Relaxed crystal structures

HoCuP2 (P4/nmm), relaxed in r2SCAN:
{"group": "P4/nmm", "origin": 2, "cell": {"a": 3.697, "c": 9.714}, "sites": [["Ho", "2c", 0.25, 0.25, 0.2691], ["Cu", "2a", 0.75, 0.25, 0], ["P", "2b", 0.75, 0.25, 0.5], ["P", "2c", 0.25, 0.25, 0.8457]]}

ScCuGe2 (P4/nmm), relaxed in r2SCAN:
{"group": "P4/nmm", "origin": 2, "cell": {"a": 3.87, "c": 8.853}, "sites": [["Sc", "2c", 0.25, 0.25, 0.2534], ["Cu", "2a", 0.75, 0.25, 0], ["Ge", "2b", 0.75, 0.25, 0.5], ["Ge", "2c", 0.25, 0.25, 0.8297]]}

ThCuP2 (P4/nmm), relaxed in r2SCAN:
{"group": "P4/nmm", "origin": 2, "cell": {"a": 3.9, "c": 9.681}, "sites": [["Th", "2c", 0.25, 0.25, 0.2746], ["Cu", "2a", 0.75, 0.25, 0], ["P", "2b", 0.75, 0.25, 0.5], ["P", "2c", 0.25, 0.25, 0.8525]]}

LaCuAs2 (P4/nmm), relaxed in PBEsol:
{"group": "P4/nmm", "origin": 2, "cell": {"a": 3.971, "c": 10.203}, "sites": [["La", "2c", 0.25, 0.25, 0.2585], ["Cu", "2a", 0.75, 0.25, 0], ["As", "2b", 0.75, 0.25, 0.5], ["As", "2c", 0.25, 0.25, 0.8562]]}

SmCuAs2 (P4/nmm), relaxed in r2SCAN:
{"group": "P4/nmm", "origin": 2, "cell": {"a": 3.929, "c": 10.044}, "sites": [["Sm", "2c", 0.25, 0.25, 0.2631], ["Cu", "2a", 0.75, 0.25, 0], ["As", "2b", 0.75, 0.25, 0.5], ["As", "2c", 0.25, 0.25, 0.8487]]}

LaCuAsP (P4/nmm), relaxed in PBEsol:
{"group": "P4/nmm", "origin": 2, "cell": {"a": 3.88, "c": 10.164}, "sites": [["La", "2c", 0.25, 0.25, 0.254], ["Cu", "2a", 0.75, 0.25, 0], ["As", "2b", 0.75, 0.25, 0.5], ["P", "2c", 0.25, 0.25, 0.8641]]}

ThCuGeP (P4/nmm), relaxed in r2SCAN:
{"group": "P4/nmm", "origin": 2, "cell": {"a": 3.886, "c": 10.174}, "sites": [["Th", "2c", 0.25, 0.25, 0.259], ["Cu", "2a", 0.75, 0.25, 0], ["Ge", "2b", 0.75, 0.25, 0.5], ["P", "2c", 0.25, 0.25, 0.858]]}

ThCuAsP (P4/nmm), relaxed in r2SCAN:
{"group": "P4/nmm", "origin": 2, "cell": {"a": 3.97, "c": 9.733}, "sites": [["Th", "2c", 0.25, 0.25, 0.2639], ["Cu", "2a", 0.75, 0.25, 0], ["As", "2b", 0.75, 0.25, 0.5], ["P", "2c", 0.25, 0.25, 0.8554]]}

ThCuSb2 (P4/nmm), relaxed in PBEsol:
{"group": "P4/nmm", "origin": 2, "cell": {"a": 4.411, "c": 9.512}, "sites": [["Th", "2c", 0.25, 0.25, 0.2455], ["Cu", "2a", 0.75, 0.25, 0], ["Sb", "2b", 0.75, 0.25, 0.5], ["Sb", "2c", 0.25, 0.25, 0.8435]]}

TiCuGe2 (P4/nmm), relaxed in PBEsol:
{"group": "P4/nmm", "origin": 2, "cell": {"a": 3.662, "c": 8.679}, "sites": [["Ti", "2c", 0.25, 0.25, 0.2654], ["Cu", "2a", 0.75, 0.25, 0], ["Ge", "2b", 0.75, 0.25, 0.5], ["Ge", "2c", 0.25, 0.25, 0.8113]]}

TiCuGe2 (P4/nmm), relaxed in r2SCAN:
{"group": "P4/nmm", "origin": 2, "cell": {"a": 3.679, "c": 8.787}, "sites": [["Ti", "2c", 0.25, 0.25, 0.2661], ["Cu", "2a", 0.75, 0.25, 0], ["Ge", "2b", 0.75, 0.25, 0.5], ["Ge", "2c", 0.25, 0.25, 0.8154]]}

TiCuGe2 (I4/mmm), relaxed in r2SCAN:
{"group": "I4/mmm", "cell": {"a": 3.668, "c": 17.851}, "sites": [["Ti", "4e", 0, 0, 0.1175], ["Cu", "4d", 0, 0.5, 0.25], ["Ge", "4c", 0, 0.5, 0], ["Ge", "4e", 0, 0, 0.3413]]}

TiCuGe2 (P-3m1), relaxed in r2SCAN:
{"group": "P-3m1", "cell": {"a": 3.682, "c": 5.595}, "sites": [["Ti", "1a", 0, 0, 0], ["Cu", "1b", 0, 0, 0.5], ["Ge", "2d", "1/3", "2/3", 0.2767]]}
